Relaxed structures from a DFT study of these cases:
- a 2-atom Ni cluster on bare monoclinic HfO2(-111)
- a single Ni adatom on bare monoclinic HfO2(-111)
- a 3-atom Ni cluster on bare monoclinic HfO2(-111)
- a 4-atom Ni cluster on bare monoclinic HfO2(-111)
- a 5-atom Ni cluster on bare monoclinic HfO2(-111)
- a 6-atom Ni cluster on bare monoclinic HfO2(-111)

They can include metastable forms and reference structures, such as a clean host or a free molecule. Learned potentials proposed many of the starting structures, and made any amorphous part.

A slab (Hf36Ni2O72, net moment 2 μB), relaxed in r2SCAN+rVV10 with the first 36 atoms held:
110
Lattice="11.8704 0 0 -4.9449 11.0328 0 0 0 27.3" pbc="T T F"
O 7.924 3.174 2
O 2.319 6.852 2
O -3.286 10.529 2
O 10.59 0.416 2.448
O 4.985 4.093 2.448
O -0.62 7.771 2.448
O 4.385 0.5 2.553
O -1.22 4.177 2.553
O 5.045 7.855 2.553
O 8.164 0.628 2.949
Hf 9.442 2.306 2.904
O 2.559 4.306 2.949
Hf 3.837 5.984 2.904
O -3.046 7.983 2.949
Hf -1.768 9.662 2.904
O 1.771 1.988 3.136
O 8.036 5.665 3.136
O 2.431 9.343 3.136
Hf 3.79 2.556 3.16
Hf -1.815 6.234 3.16
Hf 4.451 9.911 3.16
Hf 6.25 0.095 3.445
Hf 0.579 0.316 3.425
Hf 0.645 3.772 3.445
Hf 6.844 3.994 3.425
Hf 6.91 7.45 3.445
Hf 1.239 7.671 3.425
O 5.826 2.098 3.943
O 0.221 5.776 3.943
O 6.486 9.454 3.943
O -0.571 2.208 4.154
O 5.695 5.886 4.154
O 0.09 9.564 4.154
O 8.513 3.06 4.492
O 2.908 6.738 4.492
O -2.697 10.416 4.492
O 3.739 2.911 5.134
O -1.871 6.584 5.122
O 4.403 10.25 5.13
O 6.641 0.183 5.494
O 1.033 3.844 5.5
O 7.297 7.54 5.496
O 0.234 0.267 5.733
O 6.491 3.941 5.734
O 0.886 7.626 5.732
Hf 5.479 2.028 6.033
Hf -0.116 5.706 6.05
Hf 6.151 9.374 6.033
O 4.207 0.435 6.158
O -1.386 4.1 6.202
O 4.874 7.788 6.201
Hf -0.28 2.24 6.274
Hf 5.984 5.923 6.276
Hf 0.37 9.599 6.271
Hf 8.539 3.542 6.492
Hf 2.928 7.193 6.494
Hf -2.668 10.908 6.497
O 9.636 1.674 6.555
O 4.054 5.348 6.591
O -1.557 9.039 6.608
Hf 8.381 0.095 6.722
Hf -2.828 7.43 6.743
Hf 2.762 3.768 6.757
O 8.023 5.518 7.041
O 2.437 9.19 7.028
O 1.765 1.849 7.066
O 7.213 1.915 7.28
O 1.633 5.599 7.252
O -3.983 9.287 7.281
O -1.149 6.527 7.614
O 5.193 10.256 7.645
O 4.513 2.864 7.662
O -0.296 2.631 8.297
O 6.027 6.424 8.284
O 0.46 10.206 8.258
O 8.813 3.555 8.605
O 3.253 7.275 8.641
O -2.357 10.94 8.619
O 8.049 0.004 8.821
O 2.43 3.706 8.857
O -3.179 7.364 8.855
O 0.801 7.537 9.224
Hf 2.158 9.14 9.228
Hf 7.594 1.993 9.331
Hf 7.674 5.456 9.341
Hf -3.594 9.382 9.328
Hf 1.411 1.821 9.375
Hf 2.049 5.716 9.399
Hf 4.472 3.227 9.628
O 6.484 3.777 9.614
O 0.038 5.107 9.624
Hf -1.181 6.901 9.626
Hf 5.153 10.591 9.613
O 0.249 0.14 9.7
Hf -1.252 3.448 9.843
O 6.373 8.848 9.835
Hf -0.535 10.815 9.846
O 5.729 1.435 9.94
Hf 5.105 7.156 9.882
O 9.464 1.606 10.232
O 3.973 5.261 10.167
O -1.75 8.999 10.219
O 3.277 1.678 10.327
O -2.348 5.314 10.33
O 3.954 9.074 10.311
O 0.344 2.723 10.798
O 6.623 6.282 10.778
O 0.941 9.729 10.775
Ni 0.84 7.778 11.21
Ni 0.569 5.483 11.482

A slab (Hf36Ni2O72, net moment 2 μB), relaxed in PBEsol with the first 36 atoms held:
110
Lattice="11.8704 0 0 -4.9449 11.0328 0 0 0 27.3" pbc="T T F"
O 7.924 3.174 2
O 2.319 6.852 2
O -3.286 10.529 2
O 10.59 0.416 2.448
O 4.985 4.093 2.448
O -0.62 7.771 2.448
O 4.385 0.5 2.553
O -1.22 4.177 2.553
O 5.045 7.855 2.553
O 8.164 0.628 2.949
Hf 9.442 2.306 2.904
O 2.559 4.306 2.949
Hf 3.837 5.984 2.904
O -3.046 7.983 2.949
Hf -1.768 9.662 2.904
O 1.771 1.988 3.136
O 8.036 5.665 3.136
O 2.431 9.343 3.136
Hf 3.79 2.556 3.16
Hf -1.815 6.234 3.16
Hf 4.451 9.911 3.16
Hf 6.25 0.095 3.445
Hf 0.579 0.316 3.425
Hf 0.645 3.772 3.445
Hf 6.844 3.994 3.425
Hf 6.91 7.45 3.445
Hf 1.239 7.671 3.425
O 5.826 2.098 3.943
O 0.221 5.776 3.943
O 6.486 9.454 3.943
O -0.571 2.208 4.154
O 5.695 5.886 4.154
O 0.09 9.564 4.154
O 8.513 3.06 4.492
O 2.908 6.738 4.492
O -2.697 10.416 4.492
O 3.736 2.907 5.134
O -1.871 6.581 5.122
O 4.402 10.248 5.129
O 6.637 0.184 5.493
O 1.03 3.846 5.499
O 7.296 7.54 5.495
O 0.235 0.266 5.73
O 6.492 3.94 5.731
O 0.886 7.623 5.729
Hf 5.475 2.024 6.026
Hf -0.12 5.7 6.044
Hf 6.147 9.368 6.026
O 4.204 0.431 6.16
O -1.391 4.097 6.197
O 4.871 7.784 6.199
Hf -0.278 2.243 6.27
Hf 5.986 5.925 6.273
Hf 0.372 9.6 6.268
Hf 8.533 3.539 6.492
Hf 2.922 7.189 6.493
Hf -2.674 10.903 6.496
O 9.638 1.674 6.56
O 4.053 5.349 6.591
O -1.557 9.038 6.607
Hf 8.381 0.096 6.723
Hf -2.826 7.429 6.746
Hf 2.762 3.772 6.762
O 8.018 5.515 7.043
O 2.433 9.189 7.024
O 1.76 1.848 7.066
O 7.213 1.912 7.277
O 1.631 5.595 7.254
O -3.983 9.282 7.277
O -1.151 6.521 7.613
O 5.187 10.25 7.637
O 4.511 2.868 7.655
O -0.292 2.656 8.289
O 6.026 6.428 8.281
O 0.459 10.203 8.255
O 8.806 3.554 8.606
O 3.252 7.275 8.638
O -2.36 10.94 8.618
O 8.047 0.001 8.817
O 2.43 3.705 8.857
O -3.185 7.361 8.854
O 0.797 7.531 9.21
Hf 2.16 9.137 9.222
Hf 7.595 1.993 9.325
Hf 7.671 5.449 9.336
Hf -3.596 9.38 9.321
Hf 1.409 1.815 9.36
Hf 2.053 5.719 9.399
Hf 4.468 3.222 9.62
O 6.48 3.772 9.613
O 0.047 5.105 9.646
Hf -1.189 6.903 9.626
Hf 5.15 10.589 9.603
O 0.242 0.135 9.675
Hf -1.247 3.442 9.847
Hf -0.539 10.816 9.838
O 5.726 1.435 9.939
Hf 5.107 7.155 9.88
O 6.376 8.849 9.856
O 9.463 1.597 10.222
O 3.967 5.261 10.171
O -1.754 8.998 10.213
O 3.277 1.676 10.314
O -2.349 5.312 10.321
O 3.956 9.07 10.301
O 0.331 2.685 10.787
O 6.617 6.272 10.774
O 0.939 9.736 10.772
Ni 0.835 7.812 11.159
Ni 0.529 5.567 11.454

A slab (Hf36Ni2O72, net moment 2 μB), relaxed in rev-vdW-DF2 with the first 36 atoms held:
110
Lattice="11.8704 0 0 -4.9449 11.0328 0 0 0 27.3" pbc="T T F"
O 7.924 3.174 2
O 2.319 6.852 2
O -3.286 10.529 2
O 10.59 0.416 2.448
O 4.985 4.093 2.448
O -0.62 7.771 2.448
O 4.385 0.5 2.553
O -1.22 4.177 2.553
O 5.045 7.855 2.553
O 8.164 0.628 2.949
Hf 9.442 2.306 2.904
O 2.559 4.306 2.949
Hf 3.837 5.984 2.904
O -3.046 7.983 2.949
Hf -1.768 9.662 2.904
O 1.771 1.988 3.136
O 8.036 5.665 3.136
O 2.431 9.343 3.136
Hf 3.79 2.556 3.16
Hf -1.815 6.234 3.16
Hf 4.451 9.911 3.16
Hf 6.25 0.095 3.445
Hf 0.579 0.316 3.425
Hf 0.645 3.772 3.445
Hf 6.844 3.994 3.425
Hf 6.91 7.45 3.445
Hf 1.239 7.671 3.425
O 5.826 2.098 3.943
O 0.221 5.776 3.943
O 6.486 9.454 3.943
O -0.571 2.208 4.154
O 5.695 5.886 4.154
O 0.09 9.564 4.154
O 8.513 3.06 4.492
O 2.908 6.738 4.492
O -2.697 10.416 4.492
O 3.733 2.909 5.149
O -1.875 6.583 5.138
O 4.398 10.248 5.145
O 6.643 0.185 5.507
O 1.035 3.847 5.513
O 7.3 7.542 5.51
O 0.231 0.264 5.751
O 6.488 3.938 5.753
O 0.883 7.621 5.751
Hf 5.476 2.027 6.048
Hf 6.148 9.373 6.048
Hf -0.12 5.703 6.066
O 4.202 0.431 6.179
O -1.393 4.096 6.218
O 4.869 7.783 6.221
Hf -0.279 2.243 6.296
Hf 5.986 5.926 6.298
Hf 0.372 9.602 6.292
Hf 8.53 3.533 6.513
Hf 2.919 7.184 6.515
Hf -2.676 10.898 6.518
O 9.636 1.668 6.579
O 4.051 5.343 6.612
O -1.558 9.033 6.629
Hf 8.379 0.086 6.753
Hf 2.759 3.761 6.789
Hf -2.829 7.421 6.774
O 1.76 1.845 7.094
O 8.018 5.513 7.071
O 2.431 9.185 7.059
O 7.205 1.906 7.317
O 1.623 5.59 7.291
O -3.991 9.277 7.317
O 4.513 2.855 7.7
O -1.147 6.514 7.656
O 5.193 10.244 7.683
O -0.301 2.64 8.335
O 6.017 6.418 8.327
O 0.449 10.193 8.301
O 8.814 3.551 8.641
O 3.251 7.271 8.677
O -2.359 10.937 8.655
O 2.428 3.698 8.901
O -3.184 7.355 8.898
O 3.101 11.028 8.864
O 0.792 7.526 9.284
Hf 2.153 9.133 9.278
Hf 1.407 1.813 9.42
Hf 7.592 1.988 9.378
Hf 7.669 5.448 9.391
Hf -3.599 9.376 9.374
Hf 2.046 5.709 9.451
O 0.239 0.133 9.745
Hf 4.465 3.216 9.679
O 6.478 3.771 9.668
O 0.039 5.1 9.698
Hf -1.192 6.893 9.684
Hf 5.145 10.583 9.665
Hf -1.255 3.438 9.908
Hf 5.098 7.146 9.942
O 6.371 8.839 9.902
Hf -0.544 10.807 9.903
O 5.725 1.426 9.999
O 3.963 5.253 10.241
O 9.455 1.596 10.299
O -1.762 8.992 10.287
O 3.269 1.668 10.393
O -2.358 5.304 10.397
O 3.946 9.062 10.379
O 6.622 6.271 10.843
O 0.943 9.732 10.841
O 0.339 2.696 10.858
Ni 0.853 7.774 11.274
Ni 0.579 5.496 11.559

A slab (Hf36Ni3O72, net moment 2 μB), relaxed in r2SCAN+rVV10 with the first 36 atoms held:
111
Lattice="11.8704 0 0 -4.9449 11.0328 0 0 0 27.3" pbc="T T F"
O 7.924 3.174 2
O 2.319 6.852 2
O -3.286 10.529 2
O 10.59 0.416 2.448
O 4.985 4.093 2.448
O -0.62 7.771 2.448
O 4.385 0.5 2.553
O -1.22 4.177 2.553
O 5.045 7.855 2.553
O 8.164 0.628 2.949
Hf 9.442 2.306 2.904
O 2.559 4.306 2.949
Hf 3.837 5.984 2.904
O -3.046 7.983 2.949
Hf -1.768 9.662 2.904
O 1.771 1.988 3.136
O 8.036 5.665 3.136
O 2.431 9.343 3.136
Hf 3.79 2.556 3.16
Hf -1.815 6.234 3.16
Hf 4.451 9.911 3.16
Hf 6.25 0.095 3.445
Hf 0.579 0.316 3.425
Hf 0.645 3.772 3.445
Hf 6.844 3.994 3.425
Hf 6.91 7.45 3.445
Hf 1.239 7.671 3.425
O 5.826 2.098 3.943
O 0.221 5.776 3.943
O 6.486 9.454 3.943
O -0.571 2.208 4.154
O 5.695 5.886 4.154
O 0.09 9.564 4.154
O 8.513 3.06 4.492
O 2.908 6.738 4.492
O -2.697 10.416 4.492
O 3.742 2.89 5.133
O -1.867 6.571 5.134
O 4.389 10.254 5.121
O 6.634 0.19 5.499
O 1.034 3.856 5.498
O 7.29 7.5 5.497
O 0.224 0.279 5.726
O 6.506 3.95 5.731
O 0.889 7.616 5.738
Hf 5.491 2.026 6.032
Hf -0.119 5.704 6.034
Hf 6.146 9.385 6.04
O 4.227 0.433 6.222
O -1.389 4.11 6.188
O 4.886 7.778 6.242
Hf -0.29 2.243 6.277
Hf 5.978 5.914 6.284
Hf 0.379 9.602 6.29
Hf 8.545 3.549 6.501
O 4.019 5.351 6.541
Hf 2.929 7.218 6.493
Hf -2.672 10.874 6.486
O 9.644 1.69 6.602
O -1.552 9.021 6.574
Hf 8.374 0.079 6.739
Hf 2.773 3.762 6.733
Hf -2.834 7.441 6.744
O 1.77 1.831 7.043
O 2.412 9.2 7.047
O 8.024 5.524 7.097
O -3.965 9.274 7.184
O 7.225 1.94 7.285
O 1.609 5.585 7.285
O 4.54 2.918 7.647
O 5.12 10.235 7.607
O -1.078 6.539 7.661
O -0.212 2.795 8.286
O 5.952 6.256 8.327
O 0.386 10.057 8.31
O 8.842 3.584 8.637
O 3.196 7.226 8.602
O -2.348 10.932 8.624
O 8.021 0.009 8.845
O 2.443 3.672 8.834
O -3.148 7.379 8.839
O 0.129 0.146 9.306
Hf 1.486 1.754 9.268
Hf 7.609 2.028 9.336
Hf 1.989 5.659 9.338
Hf -3.603 9.383 9.342
Hf 7.69 5.502 9.374
Hf 2.027 9.143 9.358
O 6.259 8.782 9.52
Hf 4.495 3.248 9.616
Hf -1.117 6.863 9.637
Hf 5.062 10.566 9.613
O 0.894 7.431 9.67
O 5.699 1.501 9.802
O 6.527 3.84 9.775
Hf 4.972 7.139 9.834
Hf -1.186 3.406 9.882
O 0.121 5.078 9.937
Hf -0.538 10.849 9.927
O 9.45 1.615 10.227
O 3.302 1.738 10.309
O -2.332 5.342 10.342
O 3.858 5.296 10.253
O -1.539 8.878 10.264
O 3.9 8.994 10.319
O 0.265 2.301 10.803
O 6.656 6.553 10.83
O 1.026 10.003 10.797
Ni 0.404 0.148 11.311
Ni 6.95 8.54 11.389
Ni -2.795 9.548 11.581

A slab (Hf36Ni3O72, net moment 2 μB), relaxed in r2SCAN+rVV10 with the first 36 atoms held:
111
Lattice="11.8704 0 0 -4.9449 11.0328 0 0 0 27.3" pbc="T T F"
O 7.924 3.174 2
O 2.319 6.852 2
O -3.286 10.529 2
O 10.59 0.416 2.448
O 4.985 4.093 2.448
O -0.62 7.771 2.448
O 4.385 0.5 2.553
O -1.22 4.177 2.553
O 5.045 7.855 2.553
O 8.164 0.628 2.949
Hf 9.442 2.306 2.904
O 2.559 4.306 2.949
Hf 3.837 5.984 2.904
O -3.046 7.983 2.949
Hf -1.768 9.662 2.904
O 1.771 1.988 3.136
O 8.036 5.665 3.136
O 2.431 9.343 3.136
Hf 3.79 2.556 3.16
Hf -1.815 6.234 3.16
Hf 4.451 9.911 3.16
Hf 6.25 0.095 3.445
Hf 0.579 0.316 3.425
Hf 0.645 3.772 3.445
Hf 6.844 3.994 3.425
Hf 6.91 7.45 3.445
Hf 1.239 7.671 3.425
O 5.826 2.098 3.943
O 0.221 5.776 3.943
O 6.486 9.454 3.943
O -0.571 2.208 4.154
O 5.695 5.886 4.154
O 0.09 9.564 4.154
O 8.513 3.06 4.492
O 2.908 6.738 4.492
O -2.697 10.416 4.492
O 3.738 2.906 5.139
O -1.866 6.601 5.117
O 4.407 10.265 5.128
O 6.64 0.187 5.496
O 1.036 3.838 5.494
O 7.298 7.546 5.498
O 0.239 0.278 5.732
O 6.49 3.946 5.736
O 0.883 7.626 5.727
Hf 5.482 2.031 6.034
Hf -0.119 5.702 6.038
Hf 6.15 9.382 6.028
O -1.398 4.103 6.147
O 4.212 0.431 6.163
O 4.874 7.791 6.184
Hf -0.283 2.252 6.27
Hf 5.981 5.933 6.288
Hf 0.375 9.597 6.278
Hf 8.537 3.556 6.492
Hf 2.926 7.198 6.487
Hf -2.663 10.911 6.501
O 9.647 1.685 6.594
O 4.053 5.348 6.588
O -1.548 9.033 6.629
Hf 8.378 0.101 6.724
Hf -2.833 7.43 6.734
Hf 2.766 3.772 6.758
O 8.016 5.529 7.04
O 2.442 9.197 7.018
O 1.764 1.852 7.082
O 1.629 5.585 7.221
O 7.214 1.928 7.279
O -3.981 9.302 7.276
O -1.183 6.462 7.617
O 5.185 10.253 7.632
O 4.52 2.864 7.674
O -0.25 2.796 8.274
O 6.01 6.425 8.301
O 0.478 10.22 8.275
O 8.818 3.572 8.605
O 3.294 7.265 8.613
O -2.318 10.94 8.625
O 8.043 0.017 8.817
O -3.17 7.397 8.841
O 2.468 3.752 8.874
O 0.789 7.538 9.043
Hf 2.146 9.096 9.217
Hf 7.606 2.007 9.324
Hf 7.671 5.486 9.347
Hf -3.583 9.398 9.316
Hf 1.418 1.853 9.359
Hf 2.02 5.763 9.367
O 0.248 0.175 9.586
Hf 4.489 3.22 9.643
O 6.49 3.791 9.634
Hf -1.148 6.97 9.59
Hf 5.151 10.63 9.59
Hf -1.239 3.493 9.848
O 0.066 5.199 9.843
Hf 5.11 7.222 9.919
O 6.395 8.895 9.874
Hf -0.518 10.814 9.855
O 5.736 1.444 9.956
O 9.481 1.633 10.212
O -1.72 8.999 10.222
O 3.282 1.686 10.326
O 3.985 5.282 10.317
O -2.341 5.365 10.296
O 3.969 9.114 10.277
O 0.316 2.67 10.774
O 6.646 6.331 10.786
O 0.976 9.699 10.803
Ni 0.631 5.884 11.567
Ni 2.913 6.283 11.653
Ni 1.388 7.997 11.692

A slab (Hf36Ni3O72, net moment 2 μB), relaxed in r2SCAN+rVV10 with the first 36 atoms held:
111
Lattice="11.8704 0 0 -4.9449 11.0328 0 0 0 27.3" pbc="T T F"
O 7.924 3.174 2
O 2.319 6.852 2
O -3.286 10.529 2
O 10.59 0.416 2.448
O 4.985 4.093 2.448
O -0.62 7.771 2.448
O 4.385 0.5 2.553
O -1.22 4.177 2.553
O 5.045 7.855 2.553
O 8.164 0.628 2.949
Hf 9.442 2.306 2.904
O 2.559 4.306 2.949
Hf 3.837 5.984 2.904
O -3.046 7.983 2.949
Hf -1.768 9.662 2.904
O 1.771 1.988 3.136
O 8.036 5.665 3.136
O 2.431 9.343 3.136
Hf 3.79 2.556 3.16
Hf -1.815 6.234 3.16
Hf 4.451 9.911 3.16
Hf 6.25 0.095 3.445
Hf 0.579 0.316 3.425
Hf 0.645 3.772 3.445
Hf 6.844 3.994 3.425
Hf 6.91 7.45 3.445
Hf 1.239 7.671 3.425
O 5.826 2.098 3.943
O 0.221 5.776 3.943
O 6.486 9.454 3.943
O -0.571 2.208 4.154
O 5.695 5.886 4.154
O 0.09 9.564 4.154
O 8.513 3.06 4.492
O 2.908 6.738 4.492
O -2.697 10.416 4.492
O 3.733 2.881 5.135
O -1.872 6.571 5.133
O 4.388 10.242 5.122
O 6.629 0.184 5.493
O 1.034 3.848 5.501
O 7.294 7.515 5.498
O 0.227 0.268 5.729
O 6.498 3.945 5.73
O 0.888 7.616 5.732
Hf 5.48 2.02 6.032
Hf -0.123 5.703 6.029
Hf 6.156 9.379 6.039
O 4.214 0.43 6.231
O -1.386 4.107 6.201
O 4.885 7.781 6.239
Hf -0.284 2.233 6.278
Hf 5.975 5.912 6.278
Hf 0.381 9.597 6.276
Hf 8.543 3.539 6.483
O 4.025 5.343 6.548
Hf 2.931 7.213 6.491
Hf -2.681 10.867 6.52
O 9.634 1.688 6.564
O -1.55 9.024 6.575
Hf 8.368 0.085 6.727
Hf 2.766 3.748 6.746
Hf -2.838 7.46 6.756
O 2.425 9.192 7.04
O 1.769 1.818 7.067
O 8.032 5.52 7.068
O -3.979 9.273 7.242
O 7.218 1.929 7.277
O 1.616 5.594 7.281
O 4.537 2.914 7.646
O -1.081 6.56 7.64
O 5.159 10.3 7.594
O -0.262 2.696 8.293
O 5.967 6.253 8.317
O 0.412 10.078 8.287
O 8.809 3.585 8.612
O 3.239 7.228 8.611
O -2.409 10.872 8.682
O 8.03 0.006 8.828
O 2.431 3.668 8.836
O -3.164 7.362 8.843
Hf 7.61 2.016 9.327
Hf 7.719 5.426 9.291
Hf 2.009 5.664 9.33
Hf 1.411 1.746 9.355
Hf 2.05 9.145 9.359
O 6.235 8.777 9.482
Hf -3.673 9.347 9.456
O 0.154 0.104 9.623
Hf 4.471 3.234 9.616
Hf -1.11 6.851 9.613
O 0.914 7.444 9.647
Hf 5.089 10.564 9.572
O 6.508 3.809 9.73
O 5.698 1.49 9.8
O 0.109 5.12 9.841
Hf 5.012 7.158 9.824
Hf -1.182 3.437 9.887
Hf -0.517 10.858 9.869
O 9.462 1.618 10.218
O 3.872 5.28 10.239
O -1.47 8.871 10.189
O 3.283 1.701 10.316
O -2.335 5.322 10.327
O 3.915 9.024 10.338
O 0.333 2.57 10.787
O 6.636 6.359 10.816
O 1.022 10.005 10.781
Ni -2.601 9.007 11.651
Ni 7.399 7.728 11.797
Ni 7.58 9.512 13.004

A slab (Hf36Ni3O72, net moment 2 μB), relaxed in r2SCAN+rVV10 with the first 36 atoms held:
111
Lattice="11.8704 0 0 -4.9449 11.0328 0 0 0 27.3" pbc="T T F"
O 7.924 3.174 2
O 2.319 6.852 2
O -3.286 10.529 2
O 10.59 0.416 2.448
O 4.985 4.093 2.448
O -0.62 7.771 2.448
O 4.385 0.5 2.553
O -1.22 4.177 2.553
O 5.045 7.855 2.553
O 8.164 0.628 2.949
Hf 9.442 2.306 2.904
O 2.559 4.306 2.949
Hf 3.837 5.984 2.904
O -3.046 7.983 2.949
Hf -1.768 9.662 2.904
O 1.771 1.988 3.136
O 8.036 5.665 3.136
O 2.431 9.343 3.136
Hf 3.79 2.556 3.16
Hf -1.815 6.234 3.16
Hf 4.451 9.911 3.16
Hf 6.25 0.095 3.445
Hf 0.579 0.316 3.425
Hf 0.645 3.772 3.445
Hf 6.844 3.994 3.425
Hf 6.91 7.45 3.445
Hf 1.239 7.671 3.425
O 5.826 2.098 3.943
O 0.221 5.776 3.943
O 6.486 9.454 3.943
O -0.571 2.208 4.154
O 5.695 5.886 4.154
O 0.09 9.564 4.154
O 8.513 3.06 4.492
O 2.908 6.738 4.492
O -2.697 10.416 4.492
O 3.735 2.904 5.121
O -1.863 6.572 5.13
O 4.397 10.264 5.136
O 6.638 0.167 5.501
O 1.03 3.863 5.496
O 7.3 7.538 5.494
O 0.225 0.263 5.735
O 6.491 3.946 5.734
O 0.895 7.624 5.732
Hf 5.492 2.026 6.047
Hf -0.116 5.699 6.032
Hf 6.139 9.384 6.032
O 4.22 0.422 6.203
O -1.391 4.11 6.202
O 4.868 7.788 6.162
Hf -0.283 2.247 6.277
Hf 5.976 5.923 6.273
Hf 0.379 9.596 6.276
Hf 8.532 3.515 6.495
Hf 2.937 7.228 6.499
Hf -2.672 10.897 6.492
O 9.655 1.672 6.59
O 4.047 5.36 6.61
O -1.576 9.03 6.555
Hf 2.772 3.752 6.736
Hf -2.83 7.449 6.723
Hf 8.367 0.09 6.762
O 1.756 1.841 7.039
O 8.041 5.513 7.027
O 2.424 9.204 7.071
O 7.235 1.921 7.26
O 1.621 5.611 7.28
O -3.998 9.271 7.28
O 4.452 2.846 7.609
O -1.071 6.584 7.642
O 5.173 10.222 7.662
O -0.241 2.743 8.285
O 6.068 6.526 8.26
O 0.362 9.989 8.3
O 8.855 3.603 8.642
O 3.249 7.258 8.624
O -2.399 10.912 8.605
O 2.424 3.686 8.845
O -3.158 7.361 8.822
O 8.034 0.028 8.861
O 6.394 3.866 9.238
Hf 7.761 5.463 9.232
Hf 1.402 1.78 9.342
Hf 2.014 5.702 9.327
Hf -3.615 9.35 9.33
Hf 7.656 2.041 9.405
Hf 2.073 9.177 9.375
O 0.221 0.099 9.625
O 5.636 1.437 9.629
Hf 4.42 3.222 9.603
Hf -1.11 6.917 9.612
Hf 5.132 10.579 9.628
O 0.913 7.493 9.706
O 0.11 5.17 9.827
Hf -0.591 10.804 9.849
Hf -1.165 3.483 9.884
Hf 5.076 7.135 9.852
O 6.39 8.789 9.937
O 9.592 1.578 10.155
O 3.865 5.303 10.216
O -1.745 8.964 10.234
O 3.251 1.644 10.329
O -2.305 5.403 10.311
O 3.937 9.032 10.33
O 0.354 2.61 10.781
O 6.548 6.058 10.779
O 1.003 10.079 10.798
Ni 6.542 4.098 11.248
Ni 6.205 1.784 11.452
Ni 7.586 2.904 12.787

A slab (Hf36Ni3O72, net moment 2 μB), relaxed in r2SCAN+rVV10 with the first 36 atoms held:
111
Lattice="11.8704 0 0 -4.9449 11.0328 0 0 0 27.3" pbc="T T F"
O 7.924 3.174 2
O 2.319 6.852 2
O -3.286 10.529 2
O 10.59 0.416 2.448
O 4.985 4.093 2.448
O -0.62 7.771 2.448
O 4.385 0.5 2.553
O -1.22 4.177 2.553
O 5.045 7.855 2.553
O 8.164 0.628 2.949
Hf 9.442 2.306 2.904
O 2.559 4.306 2.949
Hf 3.837 5.984 2.904
O -3.046 7.983 2.949
Hf -1.768 9.662 2.904
O 1.771 1.988 3.136
O 8.036 5.665 3.136
O 2.431 9.343 3.136
Hf 3.79 2.556 3.16
Hf -1.815 6.234 3.16
Hf 4.451 9.911 3.16
Hf 6.25 0.095 3.445
Hf 0.579 0.316 3.425
Hf 0.645 3.772 3.445
Hf 6.844 3.994 3.425
Hf 6.91 7.45 3.445
Hf 1.239 7.671 3.425
O 5.826 2.098 3.943
O 0.221 5.776 3.943
O 6.486 9.454 3.943
O -0.571 2.208 4.154
O 5.695 5.886 4.154
O 0.09 9.564 4.154
O 8.513 3.06 4.492
O 2.908 6.738 4.492
O -2.697 10.416 4.492
O 3.738 2.894 5.134
O -1.878 6.58 5.12
O 4.4 10.244 5.134
O 6.641 0.178 5.497
O 1.026 3.823 5.497
O 7.297 7.545 5.497
O 0.24 0.273 5.731
O 6.492 3.939 5.738
O 0.882 7.634 5.725
Hf 5.486 2.024 6.034
Hf -0.122 5.705 6.039
Hf 6.151 9.379 6.032
O 4.213 0.432 6.178
O -1.384 4.1 6.229
O 4.884 7.789 6.209
Hf -0.285 2.236 6.283
Hf 5.985 5.925 6.288
Hf 0.372 9.598 6.275
O 9.627 1.673 6.546
Hf 8.532 3.541 6.492
Hf 2.932 7.199 6.485
Hf -2.665 10.906 6.501
O 4.057 5.343 6.58
O -1.562 9.045 6.603
Hf 8.379 0.086 6.732
Hf 2.772 3.766 6.742
Hf -2.835 7.437 6.739
O 8.019 5.521 7.045
O 2.434 9.186 7.041
O 1.762 1.845 7.095
O 1.64 5.598 7.181
O 7.213 1.908 7.288
O -3.986 9.296 7.287
O -1.145 6.559 7.604
O 5.205 10.277 7.646
O 4.53 2.862 7.661
O -0.315 2.577 8.326
O 5.991 6.384 8.309
O 0.452 10.158 8.284
O 8.805 3.546 8.601
O 3.262 7.253 8.623
O -2.362 10.937 8.636
O 2.459 3.703 8.836
O -3.189 7.366 8.846
O 3.102 11.027 8.834
Hf 7.595 1.98 9.339
Hf 2.007 5.704 9.34
O 0.789 7.501 9.293
Hf 2.151 9.107 9.267
Hf -3.597 9.384 9.336
Hf 1.426 1.825 9.373
Hf 7.636 5.464 9.354
O -0.006 5.106 9.517
Hf 4.487 3.186 9.636
Hf -1.202 6.89 9.61
Hf 5.158 10.602 9.614
O 6.496 3.755 9.657
O 0.263 0.164 9.772
Hf -1.291 3.465 9.832
O 6.366 8.857 9.813
O 5.729 1.401 9.944
Hf 5.074 7.176 9.923
Hf -0.522 10.762 9.879
O 9.469 1.616 10.247
O -1.756 8.97 10.227
O 3.272 1.667 10.342
O 4.06 5.204 10.265
O -2.365 5.318 10.319
O 3.965 9.093 10.311
O 0.395 2.877 10.826
O 6.632 6.322 10.793
O 0.928 9.649 10.799
Ni 1.069 7.504 11.294
Ni 0.689 4.869 11.377
Ni 2.801 5.878 11.588
